Relaxed point defects in Ba2Fe6O11 (Pnnm)

Each is one defect in a periodic cell, named by the atoms that it adds and removes. Nearby atoms may have rearranged, and its site needn't be the most stable one. Unless it was free, the lattice is the bulk crystal's, which may come from another functional.

One interstitial O atom (Ba16Fe48O89), relaxed in r2SCAN+U with the lattice free:
153
Lattice="5.1841 -0.0193 8.942 5.1994 0.0252 -8.9509 -15.5622 23.1013 -0.0443" pbc="T T T"
Fe -10.356 23.114 -8.994
O 4.451 1.175 -7.455
Fe -2.57 11.609 -7.5
O -9.61 21.937 -7.509
O -7.699 19.558 -7.388
O 2.514 3.556 -7.325
Fe -5.761 16.519 -7.159
Fe 0.583 6.597 -7.123
Fe -8.353 18.166 -6.364
Fe 3.138 4.92 -6.251
O -0.192 8.06 -6.31
O -5.094 15.122 -6.15
Fe 0.059 9.89 -6.134
Fe -5.203 13.271 -6.125
O -3.315 10.407 -6.017
O -1.827 12.766 -6.004
Fe -10.361 23.098 -6.016
Ba 0.533 3.224 -4.485
Ba -2.39 8.034 -4.502
O -0.889 10.328 -4.533
Fe -2.57 11.579 -4.522
O -4.247 12.834 -4.528
Ba -2.733 15.13 -4.547
O -8.08 18.397 -4.52
Ba -5.733 19.863 -4.523
O -9.478 22.049 -4.496
Fe -12.956 23.108 -4.521
Fe -7.763 23.078 -4.526
O 4.326 1.026 -4.446
O 2.85 4.637 -4.427
O 0.121 7.999 -3.214
O -3.335 10.41 -3.099
O -1.8 12.71 -3.082
O -12.014 21.966 -3.096
O -6.811 21.956 -3.099
O 1.658 1.14 -3.045
O 6.861 1.106 -3.041
Fe 0.083 9.855 -2.967
Fe -10.359 23.084 -3.002
Fe -5.208 13.263 -2.942
O -5.114 15.114 -2.926
Fe -8.36 18.158 -2.678
Fe 3.209 4.919 -2.614
O -0.104 4.99 -2.38
O 5.072 4.959 -2.39
O -10.213 18.148 -2.4
O -5.023 18.151 -2.396
O -2.692 6.627 -2.158
O -7.615 16.511 -2.175
O -2.425 16.508 -2.197
O 2.493 6.584 -2.139
Fe 0.64 6.678 -2.031
Fe -5.764 16.501 -1.894
Fe 2.65 1.694 -1.574
Fe 7.847 1.7 -1.584
Fe -2.56 11.533 -1.566
O -7.722 19.545 -1.639
Fe -13.001 21.394 -1.63
Fe -7.809 21.397 -1.634
O 2.61 3.549 -1.526
O -6.113 10.435 -1.453
O -0.921 10.364 -1.486
O -4.212 12.686 -1.481
O 0.957 12.672 -1.477
O -9.596 21.935 -1.476
O 4.434 1.141 -1.434
O 0.479 7.648 -0.341
O -3.465 10.526 -0.067
O 1.759 10.538 -0.072
Fe 0.025 11.518 -0.051
O -6.882 12.625 -0.074
O -1.681 12.567 -0.081
Ba -8.363 14.794 -0.069
Ba -3.13 14.789 -0.079
O -10.703 16.262 -0.054
O -5.476 16.257 -0.054
O -6.848 21.833 -0.05
O 1.681 1.246 0.002
O 6.875 1.262 -0.007
Ba 0.163 3.555 0.009
Ba 5.363 3.562 -0.022
O 5.574 6.775 -0.039
Fe -5.167 11.591 -0.045
Ba -10.524 19.536 -0.049
Ba -5.333 19.536 -0.044
O -12.041 21.828 -0.045
Fe -10.363 23.095 -0.049
Ba -2.077 8.305 0.079
Ba 3.236 8.341 0.051
O -0.025 6.383 0.237
O 0.931 12.675 1.342
O -0.895 10.434 1.37
O -6.082 10.505 1.365
Fe -2.574 11.561 1.45
O -4.235 12.699 1.353
O -9.614 21.923 1.437
O 4.444 1.157 1.492
Fe -12.999 21.384 1.548
Fe -7.805 21.395 1.545
Fe 2.63 1.67 1.604
Fe 7.825 1.685 1.597
O -7.695 19.545 1.571
O 2.477 3.517 1.657
Fe -5.76 16.49 1.786
Fe 0.542 6.511 2.082
O -7.613 16.501 2.064
O -2.425 16.498 2.076
O -2.789 6.565 2.228
O 2.392 6.551 2.153
O 5.011 4.937 2.317
O -10.209 18.14 2.287
O -5.019 18.138 2.293
O -0.196 4.871 2.524
Fe 3.172 4.913 2.639
Fe -8.36 18.144 2.575
Fe 0.058 9.87 2.85
Fe -5.211 13.253 2.825
O -5.117 15.105 2.828
O -0.087 8.017 2.905
O -3.323 10.365 2.931
O -1.826 12.717 2.937
Fe -10.367 23.076 2.928
O -12.037 21.948 3.023
O -6.852 21.967 3.022
O 1.684 1.071 3.075
O 6.87 1.098 3.067
Fe -2.575 11.554 4.428
O -4.254 12.809 4.418
Ba -2.743 15.107 4.417
O -8.104 18.372 4.422
Ba -5.76 19.842 4.421
O -9.48 22.043 4.45
O 4.306 0.999 4.497
Ba 0.606 3.177 4.511
O 2.945 4.665 4.483
Ba -2.393 8.007 4.496
O -0.891 10.305 4.45
O -3.343 10.405 5.855
O -1.813 12.708 5.858
Fe -10.364 23.073 5.943
Fe 0.069 9.847 6.031
Fe -5.216 13.232 6.007
O -5.109 15.083 6.042
O -0.016 7.994 6.068
Fe 3.224 4.942 6.319
Fe -8.373 18.132 6.265
Fe -5.775 16.484 7.044
Fe 0.633 6.576 7.062
O 2.582 3.533 7.337
O -7.721 19.523 7.29
Fe -2.575 11.543 7.387
O 4.429 1.125 7.514
O -9.601 21.919 7.466

One interstitial F atom (Ba16FFe48O88, net moment 1 μB), relaxed in r2SCAN+U with the lattice free:
153
Lattice="5.1846 -0.0013 8.9238 5.1826 0.0012 -8.9227 15.5506 23.1334 -0.0016" pbc="T T T"
Fe 12.942 11.597 -7.443
O 7.735 3.552 -7.342
O 18.218 19.584 -7.325
Fe 8.381 4.953 -6.296
Fe 17.554 18.19 -6.303
O 10.298 8.022 -6.077
Fe 10.398 9.869 -6.056
Fe 15.499 13.278 -6.065
O 15.608 15.137 -6.082
Fe 5.147 0.08 -6.001
O 12.205 10.418 -5.96
O 6.858 1.128 -5.868
O 13.688 12.772 -5.945
O 19.068 22.019 -5.871
Fe 7.751 0.019 -4.482
O 4.297 1.042 -4.46
Ba 5.745 3.466 -4.533
O 8.306 4.469 -4.475
O 14.631 10.299 -4.478
Fe 12.954 11.556 -4.469
O 11.27 12.844 -4.473
Ba 12.792 15.099 -4.488
O 17.837 18.484 -4.472
Ba 20.178 19.891 -4.483
O 21.729 22.174 -4.466
O 6.848 1.136 -3.081
O 19.1 22.007 -3.074
Fe 5.161 0.076 -2.954
O 12.184 10.422 -3.038
O 13.713 12.734 -3.047
Fe 10.402 9.865 -2.879
Fe 15.495 13.271 -2.889
O 15.594 15.13 -2.863
O 10.271 8.024 -2.761
Fe 8.408 4.922 -2.656
Fe 17.542 18.191 -2.641
O 10.257 4.966 -2.378
O 15.686 18.19 -2.382
O 20.855 18.19 -2.374
O 4.999 4.918 -2.291
O 12.816 6.604 -2.157
O 13.092 16.549 -2.16
O 7.638 6.544 -2.14
O 18.274 16.548 -2.137
Fe 5.781 6.592 -1.896
Fe 14.942 16.537 -1.87
Fe 20.126 16.53 -1.862
Fe 10.975 6.608 -1.804
Fe 2.598 1.702 -1.613
Fe 7.815 1.712 -1.591
O 7.786 3.548 -1.562
O 18.182 19.584 -1.603
Fe 18.101 21.43 -1.607
Fe 23.252 21.434 -1.592
O 9.581 1.113 -1.461
O 4.389 1.158 -1.45
Fe 12.949 11.579 -1.517
O 16.303 21.956 -1.452
O 21.476 21.995 -1.468
O 9.426 10.486 -1.425
O 14.593 10.469 -1.421
O 11.315 12.745 -1.431
O 16.484 12.713 -1.424
Ba 10.543 3.612 -0.079
Fe 10.355 0.004 -0.017
O 1.66 1.244 -0.02
O 6.833 1.237 -0.033
Ba 5.311 3.611 -0.003
O 10.752 6.732 0.049
O 5.482 6.816 -0.045
Ba 13.512 8.306 -0.018
O 17.267 10.542 -0.027
O 12.061 10.555 -0.032
Fe 10.359 11.627 -0.012
Fe 15.542 11.565 0.001
O 13.836 12.627 -0.023
O 8.641 12.661 -0.043
Ba 12.384 14.808 -0.011
Ba 17.529 14.805 -0.016
O 15.209 16.349 -0.022
O 20.423 16.34 -0.018
Ba 15.369 19.544 -0.021
Ba 20.546 19.54 -0.009
O 19.044 21.87 -0.017
O 24.227 21.867 -0.02
Fe 20.715 23.131 -0.027
Ba 8.484 8.322 0.054
O 9.443 10.547 1.384
O 14.626 10.458 1.397
O 11.291 12.729 1.388
O 16.456 12.706 1.385
O 4.419 1.131 1.48
O 9.582 1.179 1.461
Fe 12.951 11.573 1.484
O 21.463 21.927 1.466
O 16.272 21.981 1.481
Fe 2.623 1.712 1.569
Fe 7.756 1.692 1.575
O 18.193 19.596 1.594
Fe 18.073 21.442 1.572
Fe 23.289 21.426 1.582
O 7.514 3.506 1.67
Fe 5.748 6.637 1.797
Fe 14.954 16.533 1.829
Fe 20.145 16.53 1.829
Fe 10.964 6.522 1.989
O 10.086 4.83 2.137
O 7.589 6.586 2.097
O 12.859 6.585 2.064
O 13.108 16.542 2.132
O 18.296 16.555 2.12
O 5.036 4.976 2.311
O 15.691 18.189 2.332
O 20.887 18.186 2.341
Fe 8.29 4.924 2.573
O 10.133 8.091 2.567
Fe 17.541 18.191 2.61
Fe 10.389 9.895 2.825
O 15.626 15.128 2.811
Fe 15.5 13.27 2.857
Fe 20.725 23.075 2.919
O 6.817 1.067 3.047
O 12.202 10.404 2.965
O 13.695 12.752 2.973
O 19.011 22.015 3.07
F 11.206 6.123 4.137
Ba 5.733 3.285 4.401
O 8.093 4.692 4.435
Ba 8.005 7.969 4.42
O 17.786 18.491 4.447
Ba 20.148 19.858 4.441
Fe 23.31 23.126 4.439
O 4.155 0.967 4.458
Ba 13.082 7.966 4.467
O 14.633 10.315 4.463
Fe 12.96 11.555 4.457
O 11.27 12.84 4.45
Ba 12.794 15.098 4.453
O 21.575 22.086 4.467
O 6.784 1.108 5.848
O 19.037 22.006 5.844
O 12.185 10.427 5.884
O 13.708 12.741 5.874
Fe 10.402 9.884 6.044
Fe 15.491 13.278 6.029
O 15.573 15.138 6.03
Fe 20.721 23.085 5.977
O 10.281 8.049 6.124
Fe 8.352 4.948 6.28
Fe 17.524 18.188 6.28
O 7.688 3.535 7.284
O 18.167 19.587 7.314
Fe 12.95 11.573 7.409

One interstitial N atom (Ba16Fe48NO88, net moment 1 μB), relaxed in r2SCAN+U with the lattice free:
153
Lattice="5.1941 0.0173 8.9403 5.1973 -0.0166 -8.9422 -15.5854 23.1092 0.0468" pbc="T T T"
O 4.46 1.154 -7.446
Fe -2.581 11.528 -7.434
O -9.627 21.927 -7.395
O 2.529 3.528 -7.3
O -7.665 19.568 -7.22
Fe 0.605 6.585 -7.092
Fe -5.744 16.525 -7.023
Fe 3.202 4.929 -6.305
Fe -8.383 18.166 -6.257
O -0.061 7.974 -6.07
Fe 0.048 9.825 -6.054
Fe -5.225 13.201 -6.056
O -5.155 15.057 -6.053
Fe 5.211 -0.012 -5.957
O -1.84 12.72 -5.952
O -3.338 10.371 -5.94
Ba 0.607 3.223 -4.461
O 2.943 4.71 -4.458
Ba -2.43 7.968 -4.464
O -0.907 10.277 -4.461
Fe -2.591 11.545 -4.461
O 4.324 1.018 -4.435
O -4.283 12.788 -4.445
Ba -2.887 15.139 -4.409
O -8.185 18.459 -4.415
Ba -5.809 19.881 -4.419
O -9.484 22.069 -4.391
Fe -12.971 23.081 -4.417
O 1.673 1.118 -3.041
O 6.856 1.132 -3.04
O -3.355 10.395 -3.028
O -1.822 12.704 -3.038
O -12.023 21.946 -2.988
O -6.833 21.997 -2.993
Fe 0.048 9.822 -2.878
Fe -5.25 13.217 -2.858
O -5.232 15.076 -2.888
Fe -10.375 23.09 -2.9
O -0.054 7.975 -2.849
Fe 3.214 4.938 -2.614
Fe -8.413 18.184 -2.571
O -5.074 18.127 -2.381
O -0.128 4.938 -2.337
O 5.064 4.941 -2.33
O -10.239 18.303 -2.194
O -2.728 6.577 -2.115
O 2.467 6.588 -2.118
O -7.7 16.496 -2.149
O -2.526 16.492 -1.983
Fe -5.843 16.5 -1.867
Fe 0.616 6.584 -1.835
Fe 2.659 1.688 -1.574
Fe 7.853 1.693 -1.574
O 2.563 3.541 -1.597
O -7.66 19.556 -1.578
Fe -2.591 11.552 -1.497
Fe -13.022 21.392 -1.52
Fe -7.815 21.405 -1.531
O 4.443 1.144 -1.426
O -6.134 10.386 -1.414
O -0.933 10.423 -1.419
O -4.244 12.675 -1.396
O 0.968 12.651 -1.39
O -9.598 21.951 -1.37
Fe 5.214 -0.001 0.005
O 1.696 1.261 0.011
O 6.89 1.261 0.009
Ba 0.18 3.545 0.011
Ba 5.373 3.55 0.019
O 0.347 6.831 0.008
O 5.533 6.841 0.005
Ba -2.003 8.287 -0.013
Ba 3.176 8.287 0.017
O -3.465 10.474 -0.03
O 1.725 10.491 -0.001
Fe -5.188 11.501 0.013
Fe 0.009 11.529 0.026
O -6.895 12.569 -0.012
O -1.711 12.569 0
Ba -8.382 14.799 0.023
O -5.584 16.31 -0.028
Ba -5.339 19.536 0.006
Ba -3.24 14.772 0.138
O -10.642 16.397 0.089
Ba -10.517 19.574 0.14
O -12.053 21.847 0.056
O -6.854 21.843 0.054
Fe -15.572 23.106 0.054
O -6.118 10.402 1.416
O -0.906 10.4 1.411
O -4.269 12.565 1.42
O 0.93 12.659 1.411
O 4.465 1.177 1.491
Fe -2.586 11.501 1.503
O -9.616 21.947 1.547
Fe 2.654 1.699 1.605
Fe 7.845 1.694 1.607
O 2.549 3.551 1.618
O -7.718 19.556 1.672
Fe -13.014 21.43 1.655
Fe -7.806 21.41 1.653
Fe -5.777 16.503 1.829
Fe 0.605 6.59 1.851
O -2.741 6.594 2.132
O 2.454 6.587 2.144
O -7.611 16.485 2.209
O -2.394 16.561 2.195
O -0.147 4.946 2.345
O -5.025 18.145 2.333
O 5.053 4.957 2.352
O -10.184 18.157 2.488
Fe 3.204 4.941 2.643
O -4.922 15.041 2.555
Fe -8.329 18.157 2.715
Fe -5.223 13.243 2.849
O -0.044 7.988 2.872
Fe 0.054 9.838 2.887
Fe 5.213 0.012 2.984
O -3.331 10.345 3.004
O -1.839 12.69 2.986
O 1.685 1.136 3.077
O 6.893 1.117 3.081
O -12.057 22.026 3.121
O -6.854 21.99 3.126
Ba -2.656 15.083 4.426
Fe 2.611 0.029 4.474
O 4.331 1.06 4.5
Ba 0.58 3.238 4.486
O 2.931 4.706 4.484
Ba -2.415 7.976 4.47
O -0.909 10.275 4.481
Fe -2.584 11.527 4.48
O -4.264 12.841 4.455
Ba -5.721 19.864 4.517
O -8.032 18.365 4.555
O -9.5 22.078 4.551
O -5.374 15.842 5.276
O -3.371 10.398 5.913
O -1.83 12.677 5.91
Fe 5.211 0.017 5.993
O -0.014 7.994 6.064
Fe 0.062 9.845 6.062
Fe -5.212 13.137 6.059
Fe 3.213 4.946 6.324
N -5.116 15.054 6.291
Fe -8.41 18.166 6.381
Fe 0.615 6.605 7.107
Fe -5.881 16.689 7.216
O 2.568 3.563 7.363
Fe -2.588 11.539 7.449
O 4.443 1.174 7.52
O -7.839 19.555 7.457
O -9.607 21.981 7.566

One interstitial S atom (Ba16Fe48O88S), relaxed in r2SCAN+U with the lattice free:
153
Lattice="5.2113 -0.0163 8.931 5.2094 -0.0205 -8.9298 15.5492 23.0185 0.0071" pbc="T T T"
O 7.763 3.49 -7.351
Fe 12.902 11.507 -7.425
O 18.252 19.473 -7.309
Fe 8.407 4.889 -6.345
O 10.289 7.975 -6.336
Fe 17.573 18.079 -6.315
Fe 10.383 9.809 -6.063
Fe 15.502 13.167 -6.071
O 15.666 15.012 -6.145
Fe 5.233 -0.022 -5.978
O 12.178 10.354 -5.951
O 6.919 1.077 -5.884
O 13.676 12.691 -5.947
O 19.098 21.886 -5.874
Fe 2.627 -0.01 -4.491
O 4.352 1.012 -4.458
Ba 5.824 3.213 -4.478
O 8.152 4.668 -4.503
O 14.627 10.205 -4.472
Fe 12.946 11.488 -4.484
O 11.251 12.766 -4.459
Ba 17.977 15.053 -4.49
O 17.839 18.285 -4.469
Ba 20.183 19.778 -4.483
Ba 13.15 7.891 -4.367
O 21.665 21.951 -4.45
O 6.898 1.096 -3.054
O 10.406 7.901 -3.057
O 19.123 21.868 -3.055
Fe 5.234 -0.019 -2.971
O 12.155 10.375 -3.039
O 13.705 12.666 -3.048
Fe 10.383 9.747 -2.874
Fe 15.499 13.21 -2.908
O 15.551 15.059 -2.929
Fe 8.505 4.927 -2.68
Fe 17.553 18.07 -2.626
O 5.079 4.89 -2.387
O 10.351 4.949 -2.444
O 20.908 18.052 -2.355
O 7.716 6.589 -2.261
O 15.701 18.069 -2.338
O 12.887 6.497 -2.06
O 13.083 16.449 -2.101
O 18.303 16.414 -2.139
Fe 5.901 6.483 -1.898
Fe 20.155 16.414 -1.853
Fe 11.029 6.624 -1.815
Fe 14.937 16.431 -1.846
Fe 2.672 1.67 -1.591
Fe 7.9 1.691 -1.603
O 7.837 3.545 -1.637
Fe 12.947 11.53 -1.587
O 18.208 19.457 -1.602
Fe 18.121 21.314 -1.592
Fe 23.333 21.306 -1.591
O 9.675 1.114 -1.455
O 9.342 10.435 -1.472
O 4.465 1.131 -1.448
O 14.604 10.44 -1.448
O 11.275 12.592 -1.403
O 16.476 12.669 -1.421
O 21.547 21.844 -1.436
O 16.333 21.853 -1.441
Fe 0.024 0.015 -0.022
Fe 5.239 -0.008 -0.021
O 1.704 1.226 -0.019
O 6.929 1.258 -0.018
Ba 5.416 3.536 -0.012
Ba 10.613 3.596 -0.01
O 10.416 6.416 -0.015
O 5.792 6.553 -0.014
Ba 8.296 8.246 -0.014
Ba 14.165 8.193 -0.018
S 11.332 8.727 -0.018
O 11.964 10.352 -0.023
O 17.217 10.468 -0.025
Fe 10.234 11.57 0
Fe 15.53 11.558 0.004
O 13.728 12.479 -0.021
O 8.576 12.581 -0.028
Ba 12.329 14.753 0.005
Ba 17.595 14.765 0.003
O 15.225 16.141 -0.012
O 20.414 16.174 -0.01
Ba 15.391 19.497 -0.008
Ba 20.604 19.469 -0.008
O 19.092 21.742 -0.012
O 24.3 21.734 -0.01
O 9.366 10.448 1.437
O 14.632 10.446 1.423
O 11.251 12.592 1.382
O 16.45 12.652 1.396
O 4.484 1.147 1.465
O 9.695 1.129 1.473
O 16.317 21.833 1.474
O 21.53 21.825 1.47
Fe 2.666 1.667 1.568
Fe 7.894 1.688 1.58
O 7.811 3.541 1.627
Fe 12.951 11.524 1.557
O 18.258 19.464 1.625
Fe 18.13 21.318 1.584
Fe 23.342 21.31 1.585
Fe 11.017 6.624 1.789
Fe 14.959 16.432 1.825
Fe 20.175 16.417 1.835
Fe 5.889 6.485 1.87
O 12.873 6.497 2.042
O 18.328 16.418 2.141
O 13.109 16.452 2.102
O 7.702 6.586 2.242
O 15.729 18.068 2.311
O 20.936 18.054 2.327
O 5.064 4.891 2.351
O 10.335 4.951 2.416
Fe 17.574 18.073 2.623
Fe 8.491 4.924 2.66
Fe 10.378 9.754 2.844
Fe 15.509 13.208 2.888
O 15.598 15.055 2.886
Fe 5.235 -0.016 2.951
O 6.924 1.087 3.038
O 10.382 7.908 3.018
O 12.173 10.366 2.978
O 13.691 12.687 2.985
O 19.098 21.889 3.052
Ba 13.148 7.896 4.339
Ba 5.822 3.216 4.446
Ba 20.185 19.78 4.449
Fe 18.177 23.008 4.45
O 4.352 1.014 4.469
O 8.151 4.666 4.486
O 14.627 10.205 4.46
Fe 12.945 11.494 4.477
O 11.253 12.771 4.455
Ba 17.977 15.055 4.48
O 17.84 18.289 4.468
O 21.666 21.954 4.472
O 6.895 1.094 5.867
O 12.158 10.373 5.89
O 13.695 12.673 5.885
O 19.126 21.866 5.871
Fe 10.389 9.815 6.04
Fe 20.783 22.998 5.964
Fe 15.494 13.167 6.053
O 15.626 15.014 6.107
Fe 8.421 4.892 6.325
O 10.309 7.979 6.306
Fe 17.553 18.081 6.311
O 18.201 19.469 7.336
O 7.799 3.499 7.353
Fe 12.903 11.513 7.404

One interstitial H atom (Ba16Fe48HO88, net moment 1 μB), relaxed in r2SCAN+U with the lattice free:
153
Lattice="5.1991 0.0056 8.9289 5.2086 -0.0044 -8.9344 -15.6086 23.0726 0.0212" pbc="T T T"
O 4.484 1.172 -7.461
O -9.62 21.922 -7.461
Fe -2.609 11.535 -7.425
O -7.779 19.542 -7.361
O 2.566 3.552 -7.338
Fe 0.594 6.597 -7.088
Fe -5.812 16.484 -7.088
Fe 3.21 4.944 -6.306
Fe -8.411 18.193 -6.266
O -0.058 7.987 -6.057
Fe -5.254 13.234 -6.05
O -5.155 15.087 -6.067
Fe 5.223 0.009 -6.033
Fe 0.033 9.838 -6.049
O -3.362 10.371 -5.939
O -1.861 12.707 -5.94
H -8.791 21.083 -4.703
Fe 2.655 -0.004 -4.488
O 4.458 0.924 -4.459
Ba 0.595 3.239 -4.472
O 2.933 4.693 -4.466
Ba -2.446 7.98 -4.464
O -0.931 10.278 -4.457
Fe -2.614 11.536 -4.451
O -4.299 12.799 -4.453
Ba -2.788 15.083 -4.455
Ba -5.68 19.844 -4.499
O -9.377 21.834 -4.536
O -8.162 18.621 -4.448
O 6.89 1.044 -3.063
O 1.701 1.128 -3.071
O -6.812 21.914 -3.065
O -3.383 10.384 -3.022
O -1.847 12.693 -3.026
O -12.017 21.966 -3.024
Fe 0.031 9.844 -2.873
Fe -5.262 13.237 -2.869
O -5.176 15.09 -2.861
Fe 5.188 0.059 -2.783
O -0.097 7.996 -2.838
Fe 3.179 4.962 -2.622
Fe -8.408 18.184 -2.628
O -0.171 4.954 -2.352
O 5.025 4.951 -2.319
O -10.259 18.101 -2.341
O -5.072 18.142 -2.31
O -7.667 16.515 -2.179
O -2.77 6.58 -2.121
O 2.429 6.614 -2.141
O -2.468 16.456 -2.094
Fe 0.579 6.595 -1.843
Fe -5.827 16.488 -1.842
Fe 2.633 1.749 -1.589
Fe 7.881 1.681 -1.603
O 2.454 3.595 -1.622
Fe -13.038 21.371 -1.588
Fe -7.81 21.361 -1.586
O 4.441 1.321 -1.506
Fe -2.615 11.544 -1.498
O -7.767 19.5 -1.505
O -9.599 21.841 -1.508
O -6.163 10.41 -1.409
O -0.959 10.422 -1.411
O -4.267 12.674 -1.403
O 0.938 12.668 -1.413
Fe 0.024 0.004 -0.034
Fe 5.227 0.011 -0.023
O 1.7 1.268 -0.003
O 6.937 1.269 -0.021
Ba 5.384 3.531 0.01
Ba 0.181 3.576 0.015
O 0.309 6.814 0.003
O 5.525 6.864 0.003
Ba -2.031 8.299 -0.011
Ba 3.168 8.303 -0.009
O -3.497 10.498 -0.014
O 1.704 10.504 -0.012
Fe -5.216 11.532 0.019
Fe -0.013 11.544 0.017
O -6.933 12.575 -0.008
O -1.732 12.579 -0.007
Ba -8.395 14.77 -0.006
Ba -3.195 14.772 0.041
O -10.766 16.192 0.012
O -5.544 16.251 -0.001
Ba -10.53 19.57 -0.031
O -12.083 21.81 -0.018
O -6.861 21.813 0.01
Ba -5.363 19.518 0.05
O -6.14 10.417 1.415
O -0.933 10.422 1.41
O -4.295 12.64 1.415
O 0.911 12.663 1.41
Fe -2.613 11.531 1.506
O 4.469 1.238 1.564
Fe 2.667 1.712 1.593
Fe 7.87 1.705 1.566
O 2.516 3.564 1.596
Fe -13.016 21.402 1.575
Fe -7.817 21.361 1.609
O -9.618 21.823 1.57
O -7.652 19.51 1.708
Fe 0.589 6.601 1.847
Fe -5.794 16.47 1.847
O -2.762 6.588 2.127
O 2.441 6.606 2.119
O -7.647 16.443 2.122
O -2.447 16.545 2.201
O 5.04 4.958 2.338
O -10.242 18.138 2.284
O -0.147 4.955 2.367
O -5.059 18.108 2.387
Fe 3.186 4.952 2.611
Fe -8.404 18.085 2.603
O -5.103 15.068 2.829
O -0.076 7.998 2.856
Fe 0.029 9.848 2.88
Fe -5.256 13.222 2.882
Fe -10.352 23.065 2.923
O -3.364 10.368 2.994
O -1.865 12.709 2.991
O 1.705 1.114 3.071
O 6.944 1.116 3.051
O -6.837 21.948 3.071
O -12.068 21.965 3.071
O 2.898 4.716 4.45
Fe 2.709 0.096 4.45
O 4.378 1.05 4.493
Ba 0.575 3.226 4.519
Ba -2.446 7.991 4.454
O -0.933 10.282 4.475
Fe -2.614 11.535 4.481
O -4.3 12.79 4.479
Ba -2.779 15.068 4.466
O -8.209 18.264 4.469
Ba -5.992 19.77 4.534
O -9.467 22.04 4.503
O -3.387 10.382 5.909
O -1.849 12.695 5.907
Fe -10.355 23.058 5.978
O -0.066 7.993 6.069
Fe 0.031 9.844 6.057
Fe -5.268 13.234 6.057
O -5.172 15.085 6.062
Fe 3.183 4.948 6.288
Fe -8.442 18.089 6.331
Fe 0.58 6.6 7.098
Fe -5.819 16.469 7.102
O -7.697 19.529 7.212
O 2.503 3.527 7.25
Fe -2.619 11.54 7.432
O 4.464 1.161 7.473
O -9.622 21.914 7.502

One interstitial C atom (Ba16CFe48O88), relaxed in r2SCAN+U with the lattice free:
153
Lattice="5.2096 0.0219 8.9577 5.2002 -0.0224 -8.9522 15.6135 23.0749 0.0657" pbc="T T T"
Fe 13.022 11.505 -7.447
O 7.76 3.554 -7.337
O 18.51 19.592 -6.873
Fe 8.418 4.95 -6.322
Fe 17.62 18.117 -6.223
O 10.369 7.972 -6.068
Fe 10.458 9.824 -6.066
Fe 15.597 13.216 -6.063
O 15.672 15.071 -6.074
Fe 5.216 0.061 -5.97
O 13.782 12.682 -5.959
O 6.907 1.136 -5.875
O 12.272 10.348 -5.949
O 19.138 22.088 -5.834
Ba 12.905 15.014 -4.57
Ba 20.138 19.872 -4.552
O 8.164 4.725 -4.475
O 14.701 10.266 -4.468
Fe 13.023 11.517 -4.461
O 11.338 12.788 -4.465
O 4.337 1.085 -4.437
Ba 5.823 3.249 -4.432
O 17.791 18.269 -4.359
O 21.693 22.046 -4.411
O 6.873 1.085 -3.048
O 12.249 10.381 -3.028
O 13.799 12.682 -3.041
O 19.155 21.957 -3.024
Fe 10.46 9.844 -2.883
Fe 15.583 13.232 -2.872
Fe 20.815 23.06 -2.906
O 10.345 7.992 -2.84
O 15.718 15.083 -2.836
Fe 8.412 4.951 -2.626
Fe 17.546 18.123 -2.517
O 20.843 18.156 -2.404
O 10.259 4.946 -2.323
O 5.056 4.966 -2.348
O 13.148 16.35 -2.224
O 15.691 18.152 -2.209
O 7.662 6.593 -2.121
O 12.863 6.596 -2.136
O 18.315 16.501 -1.983
Fe 5.81 6.607 -1.841
Fe 11.015 6.595 -1.837
Fe 14.97 16.453 -1.831
Fe 20.179 16.482 -1.825
O 7.708 3.545 -1.658
Fe 2.659 1.718 -1.587
Fe 7.848 1.697 -1.589
Fe 18.157 21.431 -1.557
Fe 13.018 11.547 -1.505
O 18.159 19.569 -1.528
Fe 23.381 21.624 -1.494
O 4.442 1.157 -1.442
O 9.635 1.164 -1.438
O 9.478 10.422 -1.415
O 14.669 10.401 -1.416
O 16.567 12.644 -1.409
O 11.369 12.696 -1.421
O 21.533 21.88 -1.362
O 16.385 21.973 -1.368
Fe 10.414 0.044 0.003
O 1.691 1.295 -0.001
O 6.895 1.257 0
Ba 5.371 3.567 -0.001
Ba 10.595 3.582 0.03
O 10.756 6.824 0.01
O 5.532 6.851 0
Ba 8.415 8.305 -0.009
Ba 13.585 8.306 -0.008
O 12.131 10.514 -0.016
O 17.348 10.485 -0.009
Fe 15.622 11.51 0.019
Fe 10.419 11.56 0.011
O 8.691 12.577 -0.013
O 13.913 12.564 -0.012
Ba 17.577 14.749 0.043
Ba 12.484 14.788 0.019
O 15.18 16.146 0.011
O 20.584 16.282 -0.007
Ba 20.456 19.502 0.013
O 19.109 21.854 0.042
O 24.388 21.767 0.112
Fe 20.815 23.071 0.058
Ba 15.675 19.613 0.16
O 9.504 10.429 1.408
O 14.694 10.403 1.418
O 16.539 12.614 1.427
O 11.346 12.666 1.412
O 4.456 1.17 1.476
O 9.677 1.231 1.476
Fe 13.023 11.54 1.508
Fe 2.656 1.725 1.596
Fe 7.854 1.725 1.588
O 7.766 3.578 1.579
O 18.196 19.585 1.569
O 21.583 21.905 1.552
O 16.38 21.971 1.564
Fe 18.185 21.45 1.66
Fe 23.402 21.395 1.705
Fe 5.818 6.613 1.841
Fe 20.289 16.493 1.832
Fe 11.017 6.607 1.858
Fe 15.009 16.459 1.853
O 7.669 6.598 2.124
O 12.868 6.614 2.142
O 18.433 16.497 2.06
O 13.177 16.498 2.221
O 5.066 4.967 2.336
O 15.82 18.071 2.336
O 21 18.171 2.327
O 10.27 4.964 2.373
Fe 8.414 4.952 2.635
Fe 17.666 18.12 2.584
O 15.762 15.062 2.801
O 10.346 8.006 2.86
Fe 10.459 9.857 2.885
Fe 15.584 13.219 2.891
Fe 5.226 0.024 2.97
O 12.267 10.383 3.001
O 13.771 12.712 2.996
O 6.876 1.187 3.066
O 19.161 21.966 3.131
O 17.973 18.389 4.388
Fe 7.815 0.092 4.467
O 4.327 1.065 4.481
Ba 5.769 3.277 4.489
O 8.127 4.728 4.479
Ba 7.986 7.995 4.464
Ba 13.19 8.002 4.485
O 14.708 10.287 4.485
Fe 13.023 11.552 4.492
O 11.345 12.816 4.495
Fe 18.234 23.076 4.529
Ba 12.854 15.125 4.556
Ba 20.258 19.856 4.551
O 21.732 22.084 4.555
O 6.865 1.184 5.905
O 12.256 10.397 5.922
O 13.797 12.695 5.92
O 19.209 21.947 5.922
Fe 5.211 0.035 5.974
O 15.548 15.125 6.031
O 10.372 8.011 6.079
Fe 10.466 9.862 6.07
Fe 15.575 13.27 6.069
Fe 17.419 17.863 6.074
Fe 8.416 4.973 6.319
O 7.785 3.591 7.367
C 18.241 19.371 7.385
Fe 13.026 11.555 7.451
O 18.051 18.881 8.453
